Relaxed structures from a DFT study of an adlayer of atomic Al on Al-terminated Al3Ti(110)

They can include metastable forms and reference structures, such as a clean host or a free molecule. Learned potentials proposed many of the starting structures, and made any amorphous part.

A slab (Al75Ti18), relaxed in rev-vdW-DF2 with the first 48 atoms held:
93
Lattice="10.842 0 0 -2.7105 12.9145 0 0 0 25" pbc="T T F"
Al 1.355 2.152 6
Al 4.066 2.152 6
Al 6.776 2.152 6
Al 9.487 2.152 6
Al -1.355 6.457 6
Al 1.355 6.457 6
Al 4.066 6.457 6
Al 6.776 6.457 6
Al -1.355 10.762 6
Al 1.355 10.762 6
Al 4.066 10.762 6
Al 6.776 10.762 6
Al 0 0 7.355
Ti 2.711 0 7.355
Al 5.421 0 7.355
Ti 8.132 0 7.355
Ti 0 4.305 7.355
Al 2.71 4.305 7.355
Ti 5.421 4.305 7.355
Al 8.132 4.305 7.355
Al 0 8.61 7.355
Ti 2.711 8.61 7.355
Al 5.421 8.61 7.355
Ti 8.131 8.61 7.355
Al 1.355 2.152 8.71
Al 4.066 2.152 8.71
Al 6.776 2.152 8.71
Al 9.487 2.152 8.71
Al -1.355 6.457 8.71
Al 1.355 6.457 8.71
Al 4.066 6.457 8.71
Al 6.776 6.457 8.71
Al -1.355 10.762 8.71
Al 1.355 10.762 8.71
Al 4.066 10.762 8.71
Al 6.776 10.762 8.71
Ti 0 0 10.066
Al 2.711 0 10.066
Ti 5.421 0 10.066
Al 8.132 0 10.066
Al 0 4.305 10.066
Ti 2.71 4.305 10.066
Al 5.421 4.305 10.066
Ti 8.132 4.305 10.066
Ti 0 8.61 10.066
Al 2.711 8.61 10.066
Ti 5.421 8.61 10.066
Al 8.131 8.61 10.066
Al 1.351 2.149 11.442
Al 4.071 2.149 11.444
Al 6.776 2.157 11.425
Al 9.486 2.157 11.426
Al -1.352 6.459 11.43
Al 1.352 6.46 11.434
Al 4.068 6.462 11.434
Al 6.774 6.46 11.431
Al -1.355 10.762 11.444
Al 1.355 10.762 11.443
Al 4.068 10.755 11.425
Al 6.774 10.755 11.425
Ti 0.002 4.31 12.73
Ti 5.418 4.315 12.734
Al 0.001 8.599 12.72
Al 5.421 8.601 12.71
Al -2.709 12.913 12.718
Al 2.709 12.913 12.717
Al 2.71 4.324 12.78
Al 8.132 4.313 12.776
Ti 2.71 8.607 12.847
Ti 8.134 8.604 12.848
Ti 5.42 12.909 12.79
Ti 2.711 0 12.856
Al 6.775 2.181 14.134
Al 9.487 2.178 14.133
Al 4.057 10.733 14.149
Al 1.361 2.175 14.172
Al 4.059 2.176 14.172
Al 1.359 6.464 14.161
Al 4.06 6.474 14.168
Al 6.783 6.465 14.161
Al 9.483 6.454 14.156
Al -1.353 10.739 14.191
Al 1.352 10.737 14.192
Al 6.785 10.732 14.15
Al -0.002 0.022 15.417
Al 5.42 0.021 15.416
Al -0.01 8.584 15.404
Al 5.426 8.606 15.389
Al 0.003 4.316 15.563
Al 2.711 4.317 15.61
Al 5.418 4.317 15.564
Al 8.131 4.281 15.607
Al 5.42 12.908 15.562

A slab (Al75Ti18), relaxed in rev-vdW-DF2 with the first 48 atoms held:
93
Lattice="10.842 0 0 -2.7105 12.9145 0 0 0 25" pbc="T T F"
Al 1.355 2.152 6
Al 4.066 2.152 6
Al 6.776 2.152 6
Al 9.487 2.152 6
Al -1.355 6.457 6
Al 1.355 6.457 6
Al 4.066 6.457 6
Al 6.776 6.457 6
Al -1.355 10.762 6
Al 1.355 10.762 6
Al 4.066 10.762 6
Al 6.776 10.762 6
Al 0 0 7.355
Ti 2.711 0 7.355
Al 5.421 0 7.355
Ti 8.132 0 7.355
Ti 0 4.305 7.355
Al 2.71 4.305 7.355
Ti 5.421 4.305 7.355
Al 8.132 4.305 7.355
Al 0 8.61 7.355
Ti 2.711 8.61 7.355
Al 5.421 8.61 7.355
Ti 8.131 8.61 7.355
Al 1.355 2.152 8.71
Al 4.066 2.152 8.71
Al 6.776 2.152 8.71
Al 9.487 2.152 8.71
Al -1.355 6.457 8.71
Al 1.355 6.457 8.71
Al 4.066 6.457 8.71
Al 6.776 6.457 8.71
Al -1.355 10.762 8.71
Al 1.355 10.762 8.71
Al 4.066 10.762 8.71
Al 6.776 10.762 8.71
Ti 0 0 10.066
Al 2.711 0 10.066
Ti 5.421 0 10.066
Al 8.132 0 10.066
Al 0 4.305 10.066
Ti 2.71 4.305 10.066
Al 5.421 4.305 10.066
Ti 8.132 4.305 10.066
Ti 0 8.61 10.066
Al 2.711 8.61 10.066
Ti 5.421 8.61 10.066
Al 8.131 8.61 10.066
Al 9.485 2.15 11.421
Al 1.356 2.151 11.401
Al 4.059 2.154 11.412
Al 6.78 2.156 11.434
Al -1.354 6.46 11.405
Al 1.348 6.457 11.397
Al 4.067 6.457 11.41
Al 6.769 6.462 11.404
Al -1.353 10.763 11.397
Al 1.349 10.764 11.411
Al 4.067 10.76 11.397
Al 6.77 10.764 11.402
Ti -0.011 4.325 12.73
Al 2.707 4.371 12.708
Al 8.123 4.381 12.702
Ti 5.414 4.33 12.803
Ti 2.709 8.592 12.778
Ti 8.132 8.597 12.77
Al 8.118 12.89 12.817
Al 0.004 8.566 12.917
Al 5.427 8.598 12.928
Ti 0.002 12.908 12.868
Al 2.713 12.864 12.854
Ti 5.41 12.899 12.871
Al 1.336 2.304 14.064
Al 4.082 2.289 14.082
Al 6.761 2.281 14.128
Al 9.465 2.307 14.101
Al 1.366 6.512 14.106
Al 4.066 6.512 14.11
Al 6.778 6.497 14.093
Al 9.445 6.502 14.12
Al -1.358 10.556 14.058
Al 1.369 10.614 14.089
Al 4.049 10.6 14.058
Al 6.806 10.651 14.079
Al 8.021 4.38 15.416
Al 2.786 4.451 15.418
Al -1.465 12.857 15.374
Al 4.115 0.033 15.538
Al 4.012 12.872 15.522
Al 9.347 0.085 15.616
Al -0.047 4.502 15.588
Al 2.622 1.988 16.565
Al -0.063 2.065 16.673

A slab (Al75Ti18), relaxed in rev-vdW-DF2 with the first 48 atoms held:
93
Lattice="10.842 0 0 -2.7105 12.9145 0 0 0 25" pbc="T T F"
Al 1.355 2.152 6
Al 4.066 2.152 6
Al 6.776 2.152 6
Al 9.487 2.152 6
Al -1.355 6.457 6
Al 1.355 6.457 6
Al 4.066 6.457 6
Al 6.776 6.457 6
Al -1.355 10.762 6
Al 1.355 10.762 6
Al 4.066 10.762 6
Al 6.776 10.762 6
Al 0 0 7.355
Ti 2.711 0 7.355
Al 5.421 0 7.355
Ti 8.132 0 7.355
Ti 0 4.305 7.355
Al 2.71 4.305 7.355
Ti 5.421 4.305 7.355
Al 8.132 4.305 7.355
Al 0 8.61 7.355
Ti 2.711 8.61 7.355
Al 5.421 8.61 7.355
Ti 8.131 8.61 7.355
Al 1.355 2.152 8.71
Al 4.066 2.152 8.71
Al 6.776 2.152 8.71
Al 9.487 2.152 8.71
Al -1.355 6.457 8.71
Al 1.355 6.457 8.71
Al 4.066 6.457 8.71
Al 6.776 6.457 8.71
Al -1.355 10.762 8.71
Al 1.355 10.762 8.71
Al 4.066 10.762 8.71
Al 6.776 10.762 8.71
Ti 0 0 10.066
Al 2.711 0 10.066
Ti 5.421 0 10.066
Al 8.132 0 10.066
Al 0 4.305 10.066
Ti 2.71 4.305 10.066
Al 5.421 4.305 10.066
Ti 8.132 4.305 10.066
Ti 0 8.61 10.066
Al 2.711 8.61 10.066
Ti 5.421 8.61 10.066
Al 8.131 8.61 10.066
Al 1.36 2.148 11.431
Al 4.074 2.148 11.43
Al 6.776 2.15 11.421
Al 9.489 2.148 11.439
Al 4.073 6.449 11.441
Al -1.351 6.453 11.4
Al 1.357 6.456 11.411
Al 6.79 6.454 11.424
Al -1.352 10.757 11.443
Al 1.36 10.774 11.409
Al 4.058 10.774 11.42
Al 6.774 10.762 11.431
Al 2.734 4.278 12.719
Al 8.141 4.283 12.689
Ti 2.716 8.607 12.699
Al 8.129 12.911 12.714
Ti 0.016 4.298 12.832
Ti 5.455 4.308 12.845
Al 0.017 8.627 12.757
Al 5.414 8.642 12.763
Ti 8.131 8.608 12.771
Ti -0.015 12.904 12.839
Ti 5.43 12.912 12.838
Al 2.699 12.881 13.021
Al -1.337 6.467 14.043
Al 4.043 2.139 14.127
Al 6.759 2.096 14.108
Al 1.387 6.478 14.094
Al 6.752 6.494 14.141
Al 1.335 10.739 14.093
Al 4.071 10.763 14.107
Al 1.36 2.126 14.175
Al 9.474 2.15 14.201
Al 4.072 6.466 14.172
Al -1.36 10.746 14.206
Al 6.759 10.778 14.176
Al 7.845 4.251 15.347
Al 2.7 4.327 15.417
Al 8.131 12.907 15.38
Al 2.652 8.606 15.527
Al -0.037 8.501 15.551
Al 8.039 8.509 15.639
Al 5.335 8.625 15.564
Al -0.06 4.512 15.663
Al 9.059 6.254 16.753

A slab (Al78Ti18), relaxed in rev-vdW-DF2 with the first 48 atoms held:
96
Lattice="10.842 0 0 -2.7105 12.9145 0 0 0 25" pbc="T T F"
Al 1.355 2.152 6
Al 4.066 2.152 6
Al 6.776 2.152 6
Al 9.487 2.152 6
Al -1.355 6.457 6
Al 1.355 6.457 6
Al 4.066 6.457 6
Al 6.776 6.457 6
Al -1.355 10.762 6
Al 1.355 10.762 6
Al 4.066 10.762 6
Al 6.776 10.762 6
Al 0 0 7.355
Ti 2.711 0 7.355
Al 5.421 0 7.355
Ti 8.132 0 7.355
Ti 0 4.305 7.355
Al 2.71 4.305 7.355
Ti 5.421 4.305 7.355
Al 8.132 4.305 7.355
Al 0 8.61 7.355
Ti 2.711 8.61 7.355
Al 5.421 8.61 7.355
Ti 8.131 8.61 7.355
Al 1.355 2.152 8.71
Al 4.066 2.152 8.71
Al 6.776 2.152 8.71
Al 9.487 2.152 8.71
Al -1.355 6.457 8.71
Al 1.355 6.457 8.71
Al 4.066 6.457 8.71
Al 6.776 6.457 8.71
Al -1.355 10.762 8.71
Al 1.355 10.762 8.71
Al 4.066 10.762 8.71
Al 6.776 10.762 8.71
Ti 0 0 10.066
Al 2.711 0 10.066
Ti 5.421 0 10.066
Al 8.132 0 10.066
Al 0 4.305 10.066
Ti 2.71 4.305 10.066
Al 5.421 4.305 10.066
Ti 8.132 4.305 10.066
Ti 0 8.61 10.066
Al 2.711 8.61 10.066
Ti 5.421 8.61 10.066
Al 8.131 8.61 10.066
Al 1.359 2.156 11.424
Al 4.06 2.157 11.425
Al 6.78 2.156 11.424
Al 9.482 2.157 11.425
Al 1.361 6.452 11.425
Al 4.063 6.454 11.424
Al 6.782 6.452 11.425
Al 9.484 6.454 11.424
Al -1.355 10.762 11.395
Al 1.355 10.762 11.395
Al 4.066 10.762 11.395
Al 6.776 10.762 11.395
Ti 2.712 8.626 12.684
Ti 8.133 8.626 12.684
Ti -0.001 12.898 12.685
Ti 5.421 12.898 12.684
Al 0.001 0.007 12.789
Al 5.421 0.007 12.789
Ti 0 4.304 12.849
Ti 5.422 4.305 12.849
Al 0 8.603 12.789
Al 5.421 8.602 12.789
Al 2.711 4.305 13.082
Al 8.132 4.305 13.082
Al 1.345 2.117 14.13
Al 4.078 2.119 14.129
Al 6.766 2.117 14.129
Al 9.499 2.12 14.129
Al -1.345 6.493 14.129
Al 1.344 6.49 14.129
Al 4.077 6.492 14.129
Al 6.765 6.49 14.129
Al -1.355 10.762 14.094
Al 1.356 10.762 14.096
Al 4.066 10.762 14.094
Al 6.777 10.761 14.096
Al 2.712 8.715 15.476
Al 8.133 8.714 15.476
Al -0.001 12.809 15.475
Al 5.421 12.809 15.477
Al 0 8.672 15.601
Al 5.421 8.671 15.601
Al 2.713 12.852 15.599
Al 8.131 12.852 15.6
Al -1.355 10.762 16.972
Al 1.356 10.763 16.971
Al 4.066 10.761 16.971
Al 6.777 10.761 16.971

A slab (Al78Ti18), relaxed in rev-vdW-DF2 with the first 48 atoms held:
96
Lattice="10.842 0 0 -2.7105 12.9145 0 0 0 25" pbc="T T F"
Al 1.355 2.152 6
Al 4.066 2.152 6
Al 6.776 2.152 6
Al 9.487 2.152 6
Al -1.355 6.457 6
Al 1.355 6.457 6
Al 4.066 6.457 6
Al 6.776 6.457 6
Al -1.355 10.762 6
Al 1.355 10.762 6
Al 4.066 10.762 6
Al 6.776 10.762 6
Al 0 0 7.355
Ti 2.711 0 7.355
Al 5.421 0 7.355
Ti 8.132 0 7.355
Ti 0 4.305 7.355
Al 2.71 4.305 7.355
Ti 5.421 4.305 7.355
Al 8.132 4.305 7.355
Al 0 8.61 7.355
Ti 2.711 8.61 7.355
Al 5.421 8.61 7.355
Ti 8.131 8.61 7.355
Al 1.355 2.152 8.71
Al 4.066 2.152 8.71
Al 6.776 2.152 8.71
Al 9.487 2.152 8.71
Al -1.355 6.457 8.71
Al 1.355 6.457 8.71
Al 4.066 6.457 8.71
Al 6.776 6.457 8.71
Al -1.355 10.762 8.71
Al 1.355 10.762 8.71
Al 4.066 10.762 8.71
Al 6.776 10.762 8.71
Ti 0 0 10.066
Al 2.711 0 10.066
Ti 5.421 0 10.066
Al 8.132 0 10.066
Al 0 4.305 10.066
Ti 2.71 4.305 10.066
Al 5.421 4.305 10.066
Ti 8.132 4.305 10.066
Ti 0 8.61 10.066
Al 2.711 8.61 10.066
Ti 5.421 8.61 10.066
Al 8.131 8.61 10.066
Al 1.354 2.152 11.415
Al 4.067 2.154 11.414
Al 6.773 2.151 11.405
Al 9.489 2.15 11.406
Al -1.354 6.462 11.413
Al 1.356 6.456 11.419
Al 4.066 6.459 11.421
Al 6.774 6.464 11.414
Al -1.354 10.76 11.417
Al 1.357 10.761 11.419
Al 4.066 10.758 11.405
Al 6.776 10.758 11.404
Al 0.006 8.615 12.703
Al 5.415 8.627 12.696
Al -2.703 12.897 12.703
Al 2.701 12.899 12.702
Al 2.709 4.304 12.844
Al 8.132 4.277 12.832
Ti 2.71 8.623 12.805
Ti 8.132 8.635 12.78
Ti 5.42 12.868 12.77
Ti 0.005 4.321 12.907
Ti 5.416 4.328 12.912
Ti 0 12.887 12.855
Al 1.382 2.03 14.105
Al 4.042 2.029 14.101
Al 6.781 2.009 14.086
Al 9.482 2.007 14.085
Al 1.355 6.592 14.114
Al 4.067 6.606 14.129
Al -1.361 6.651 14.102
Al 6.786 6.66 14.109
Al 4.056 10.706 14.12
Al 6.793 10.7 14.126
Al -1.335 10.688 14.158
Al 1.341 10.699 14.152
Al 6.796 4.357 15.45
Al 5.402 8.65 15.432
Al -2.58 12.757 15.416
Al 2.594 12.76 15.42
Al 4.007 4.3 15.55
Al 9.458 4.355 15.45
Al 0.034 8.611 15.451
Al 1.398 4.301 15.561
Al 5.428 12.71 15.591
Al -0.013 2.277 16.614
Al 5.418 2.285 16.614
Al 8.123 2.223 16.692

A slab (Al78Ti18), relaxed in rev-vdW-DF2 with the first 48 atoms held:
96
Lattice="10.842 0 0 -2.7105 12.9145 0 0 0 25" pbc="T T F"
Al 1.355 2.152 6
Al 4.066 2.152 6
Al 6.776 2.152 6
Al 9.487 2.152 6
Al -1.355 6.457 6
Al 1.355 6.457 6
Al 4.066 6.457 6
Al 6.776 6.457 6
Al -1.355 10.762 6
Al 1.355 10.762 6
Al 4.066 10.762 6
Al 6.776 10.762 6
Al 0 0 7.355
Ti 2.711 0 7.355
Al 5.421 0 7.355
Ti 8.132 0 7.355
Ti 0 4.305 7.355
Al 2.71 4.305 7.355
Ti 5.421 4.305 7.355
Al 8.132 4.305 7.355
Al 0 8.61 7.355
Ti 2.711 8.61 7.355
Al 5.421 8.61 7.355
Ti 8.131 8.61 7.355
Al 1.355 2.152 8.71
Al 4.066 2.152 8.71
Al 6.776 2.152 8.71
Al 9.487 2.152 8.71
Al -1.355 6.457 8.71
Al 1.355 6.457 8.71
Al 4.066 6.457 8.71
Al 6.776 6.457 8.71
Al -1.355 10.762 8.71
Al 1.355 10.762 8.71
Al 4.066 10.762 8.71
Al 6.776 10.762 8.71
Ti 0 0 10.066
Al 2.711 0 10.066
Ti 5.421 0 10.066
Al 8.132 0 10.066
Al 0 4.305 10.066
Ti 2.71 4.305 10.066
Al 5.421 4.305 10.066
Ti 8.132 4.305 10.066
Ti 0 8.61 10.066
Al 2.711 8.61 10.066
Ti 5.421 8.61 10.066
Al 8.131 8.61 10.066
Al 1.357 2.152 11.434
Al 4.067 2.152 11.432
Al 6.776 2.152 11.433
Al 9.486 2.152 11.432
Al -1.355 6.457 11.433
Al 1.356 6.457 11.433
Al 4.066 6.457 11.433
Al 6.777 6.458 11.431
Al -1.355 10.762 11.433
Al 1.356 10.762 11.433
Al 4.066 10.762 11.432
Al 6.776 10.762 11.434
Ti 2.711 0 12.725
Ti 8.133 0 12.725
Ti 0.002 4.304 12.724
Ti 5.423 4.306 12.724
Ti 2.711 8.61 12.725
Ti 8.132 8.61 12.724
Al 0.001 0 12.8
Al 5.422 -0.001 12.801
Al 2.712 4.304 12.801
Al 8.133 4.305 12.799
Al 0 8.61 12.8
Al 5.422 8.61 12.801
Al 1.357 2.153 14.164
Al 4.068 2.152 14.161
Al 6.778 2.151 14.163
Al 9.488 2.153 14.162
Al -1.353 6.457 14.163
Al 1.357 6.458 14.161
Al 4.067 6.457 14.164
Al 6.778 6.457 14.162
Al -1.355 10.762 14.162
Al 1.357 10.762 14.164
Al 4.067 10.762 14.162
Al 6.777 10.761 14.164
Al 0.001 0 15.63
Al 2.712 0 15.584
Al 5.422 0 15.633
Al 8.132 -0.001 15.584
Al 0.001 4.305 15.584
Al 2.712 4.306 15.633
Al 5.422 4.304 15.584
Al 8.132 4.304 15.63
Al 0.001 8.609 15.631
Al 2.712 8.61 15.585
Al 5.423 8.61 15.633
Al 8.133 8.609 15.584

A slab (Al78Ti18), relaxed in rev-vdW-DF2 with the first 48 atoms held:
96
Lattice="10.842 0 0 -2.7105 12.9145 0 0 0 25" pbc="T T F"
Al 1.355 2.152 6
Al 4.066 2.152 6
Al 6.776 2.152 6
Al 9.487 2.152 6
Al -1.355 6.457 6
Al 1.355 6.457 6
Al 4.066 6.457 6
Al 6.776 6.457 6
Al -1.355 10.762 6
Al 1.355 10.762 6
Al 4.066 10.762 6
Al 6.776 10.762 6
Al 0 0 7.355
Ti 2.711 0 7.355
Al 5.421 0 7.355
Ti 8.132 0 7.355
Ti 0 4.305 7.355
Al 2.71 4.305 7.355
Ti 5.421 4.305 7.355
Al 8.132 4.305 7.355
Al 0 8.61 7.355
Ti 2.711 8.61 7.355
Al 5.421 8.61 7.355
Ti 8.131 8.61 7.355
Al 1.355 2.152 8.71
Al 4.066 2.152 8.71
Al 6.776 2.152 8.71
Al 9.487 2.152 8.71
Al -1.355 6.457 8.71
Al 1.355 6.457 8.71
Al 4.066 6.457 8.71
Al 6.776 6.457 8.71
Al -1.355 10.762 8.71
Al 1.355 10.762 8.71
Al 4.066 10.762 8.71
Al 6.776 10.762 8.71
Ti 0 0 10.066
Al 2.711 0 10.066
Ti 5.421 0 10.066
Al 8.132 0 10.066
Al 0 4.305 10.066
Ti 2.71 4.305 10.066
Al 5.421 4.305 10.066
Ti 8.132 4.305 10.066
Ti 0 8.61 10.066
Al 2.711 8.61 10.066
Ti 5.421 8.61 10.066
Al 8.131 8.61 10.066
Al 1.358 2.155 11.406
Al 4.059 2.156 11.423
Al 6.774 2.154 11.429
Al 9.484 2.152 11.423
Al -1.355 6.459 11.411
Al 1.355 6.46 11.403
Al 4.067 6.465 11.415
Al 6.773 6.463 11.411
Al -1.355 10.759 11.409
Al 1.351 10.764 11.427
Al 4.066 10.761 11.412
Al 6.774 10.762 11.424
Ti -0.003 4.335 12.715
Al 0.005 8.584 12.696
Al 5.425 8.609 12.704
Al 10.821 0.044 12.83
Al 2.7 4.347 12.768
Ti 5.411 4.336 12.757
Al 8.129 4.343 12.752
Ti 2.712 8.599 12.8
Ti 8.132 8.588 12.794
Al 5.42 0.033 12.865
Ti -0.009 12.902 12.893
Ti 5.407 12.899 12.89
Al 1.329 2.327 14.09
Al 4.063 2.333 14.121
Al 6.775 2.314 14.128
Al 9.464 2.293 14.118
Al 1.373 6.487 14.125
Al 4.081 6.52 14.141
Al 6.788 6.495 14.137
Al 9.48 6.47 14.146
Al -1.345 10.557 14.093
Al 1.368 10.627 14.143
Al 4.072 10.615 14.103
Al 6.804 10.643 14.138
Al 0.029 8.56 15.424
Al 5.455 8.593 15.426
Al -1.467 12.855 15.374
Al 4.006 12.913 15.522
Al 4.101 0.046 15.551
Al 9.352 0.045 15.628
Al 8.138 4.397 15.592
Al 0.037 4.494 15.576
Al 5.476 4.5 15.638
Al 2.805 4.558 15.67
Al 2.591 1.968 16.592
Al -0.1 2.042 16.712

A slab (Al81Ti18), relaxed in rev-vdW-DF2 with the first 48 atoms held:
99
Lattice="10.842 0 0 -2.7105 12.9145 0 0 0 25" pbc="T T F"
Al 1.355 2.152 6
Al 4.066 2.152 6
Al 6.776 2.152 6
Al 9.487 2.152 6
Al -1.355 6.457 6
Al 1.355 6.457 6
Al 4.066 6.457 6
Al 6.776 6.457 6
Al -1.355 10.762 6
Al 1.355 10.762 6
Al 4.066 10.762 6
Al 6.776 10.762 6
Al 0 0 7.355
Ti 2.711 0 7.355
Al 5.421 0 7.355
Ti 8.132 0 7.355
Ti 0 4.305 7.355
Al 2.71 4.305 7.355
Ti 5.421 4.305 7.355
Al 8.132 4.305 7.355
Al 0 8.61 7.355
Ti 2.711 8.61 7.355
Al 5.421 8.61 7.355
Ti 8.131 8.61 7.355
Al 1.355 2.152 8.71
Al 4.066 2.152 8.71
Al 6.776 2.152 8.71
Al 9.487 2.152 8.71
Al -1.355 6.457 8.71
Al 1.355 6.457 8.71
Al 4.066 6.457 8.71
Al 6.776 6.457 8.71
Al -1.355 10.762 8.71
Al 1.355 10.762 8.71
Al 4.066 10.762 8.71
Al 6.776 10.762 8.71
Ti 0 0 10.066
Al 2.711 0 10.066
Ti 5.421 0 10.066
Al 8.132 0 10.066
Al 0 4.305 10.066
Ti 2.71 4.305 10.066
Al 5.421 4.305 10.066
Ti 8.132 4.305 10.066
Ti 0 8.61 10.066
Al 2.711 8.61 10.066
Ti 5.421 8.61 10.066
Al 8.131 8.61 10.066
Al 1.351 2.149 11.423
Al 4.066 2.154 11.439
Al 6.775 2.156 11.438
Al 9.49 2.151 11.421
Al -1.351 6.461 11.424
Al 1.352 6.458 11.421
Al 4.067 6.453 11.438
Al 6.776 6.455 11.438
Al -1.355 10.762 11.404
Al 1.356 10.762 11.405
Al 4.066 10.762 11.406
Al 6.775 10.763 11.405
Ti 2.713 0 12.73
Ti 8.13 0.002 12.73
Al 2.712 4.306 12.719
Al 8.131 4.304 12.717
Ti 2.712 8.607 12.73
Ti 8.129 8.61 12.73
Ti 0 4.305 12.803
Al 0 8.649 12.806
Al 5.42 8.65 12.811
Al 2.711 12.874 12.811
Al 8.131 12.875 12.805
Ti 5.421 4.305 12.854
Al 1.357 2.112 14.146
Al 9.487 2.12 14.142
Al -1.356 6.496 14.147
Al 1.355 6.491 14.141
Al -1.354 10.762 14.122
Al 1.355 10.756 14.124
Al 4.067 10.763 14.127
Al 6.779 10.768 14.124
Al 4.068 2.121 14.181
Al 6.772 2.124 14.181
Al 4.07 6.486 14.182
Al 6.774 6.489 14.18
Al 2.703 4.304 15.424
Al 8.137 4.306 15.424
Al 2.718 8.73 15.511
Al 8.125 8.741 15.514
Al 0.01 12.783 15.513
Al 5.417 12.795 15.511
Al 0 4.305 15.636
Al -0.003 8.642 15.637
Al -2.704 12.883 15.636
Al 5.424 8.671 15.655
Al 2.711 12.854 15.655
Al 1.353 10.741 17.003
Al -1.354 10.763 17.001
Al 4.067 10.763 17.007
Al 6.781 10.783 17.003

A slab (Al81Ti18), relaxed in rev-vdW-DF2 with the first 48 atoms held:
99
Lattice="10.842 0 0 -2.7105 12.9145 0 0 0 25" pbc="T T F"
Al 1.355 2.152 6
Al 4.066 2.152 6
Al 6.776 2.152 6
Al 9.487 2.152 6
Al -1.355 6.457 6
Al 1.355 6.457 6
Al 4.066 6.457 6
Al 6.776 6.457 6
Al -1.355 10.762 6
Al 1.355 10.762 6
Al 4.066 10.762 6
Al 6.776 10.762 6
Al 0 0 7.355
Ti 2.711 0 7.355
Al 5.421 0 7.355
Ti 8.132 0 7.355
Ti 0 4.305 7.355
Al 2.71 4.305 7.355
Ti 5.421 4.305 7.355
Al 8.132 4.305 7.355
Al 0 8.61 7.355
Ti 2.711 8.61 7.355
Al 5.421 8.61 7.355
Ti 8.131 8.61 7.355
Al 1.355 2.152 8.71
Al 4.066 2.152 8.71
Al 6.776 2.152 8.71
Al 9.487 2.152 8.71
Al -1.355 6.457 8.71
Al 1.355 6.457 8.71
Al 4.066 6.457 8.71
Al 6.776 6.457 8.71
Al -1.355 10.762 8.71
Al 1.355 10.762 8.71
Al 4.066 10.762 8.71
Al 6.776 10.762 8.71
Ti 0 0 10.066
Al 2.711 0 10.066
Ti 5.421 0 10.066
Al 8.132 0 10.066
Al 0 4.305 10.066
Ti 2.71 4.305 10.066
Al 5.421 4.305 10.066
Ti 8.132 4.305 10.066
Ti 0 8.61 10.066
Al 2.711 8.61 10.066
Ti 5.421 8.61 10.066
Al 8.131 8.61 10.066
Al 1.352 2.147 11.416
Al 4.064 2.147 11.418
Al 6.776 2.14 11.423
Al 9.484 2.141 11.424
Al 1.353 6.46 11.41
Al 4.069 6.459 11.411
Al 6.771 6.456 11.406
Al 9.485 6.454 11.407
Al -1.354 10.753 11.405
Al 1.352 10.753 11.404
Al 4.065 10.768 11.417
Al 6.774 10.767 11.417
Al 2.705 4.318 12.701
Al 8.129 4.295 12.69
Al 0.002 8.586 12.748
Ti 2.716 8.577 12.726
Al 5.413 8.594 12.743
Ti 8.119 8.572 12.73
Ti -0.002 4.325 12.81
Ti 5.415 4.323 12.806
Ti -0.002 12.904 12.835
Ti 8.13 0.009 12.94
Al 2.703 12.881 12.874
Al 8.136 12.879 12.874
Al 1.361 2.288 14.111
Al 4.053 2.29 14.113
Al 6.734 2.298 14.112
Al 9.525 2.297 14.112
Al 1.352 6.438 14.135
Al 4.057 6.432 14.128
Al -1.327 6.478 14.119
Al 6.75 6.463 14.112
Al -1.362 10.58 14.111
Al 1.356 10.577 14.111
Al 4.059 10.623 14.121
Al 6.778 10.623 14.123
Al 2.703 4.341 15.426
Al 8.15 4.477 15.374
Al -1.326 12.862 15.445
Al 1.329 12.86 15.444
Al 6.673 0.084 15.608
Al 9.594 0.087 15.611
Al 5.41 8.438 15.589
Al 0.001 8.453 15.631
Al 2.709 8.45 15.589
Al 8.123 8.457 15.598
Al 8.131 2.09 16.495
Al 5.426 10.918 16.748
Al 2.677 10.843 16.833
Al 8.174 10.85 16.837
Al 0.004 10.945 16.935
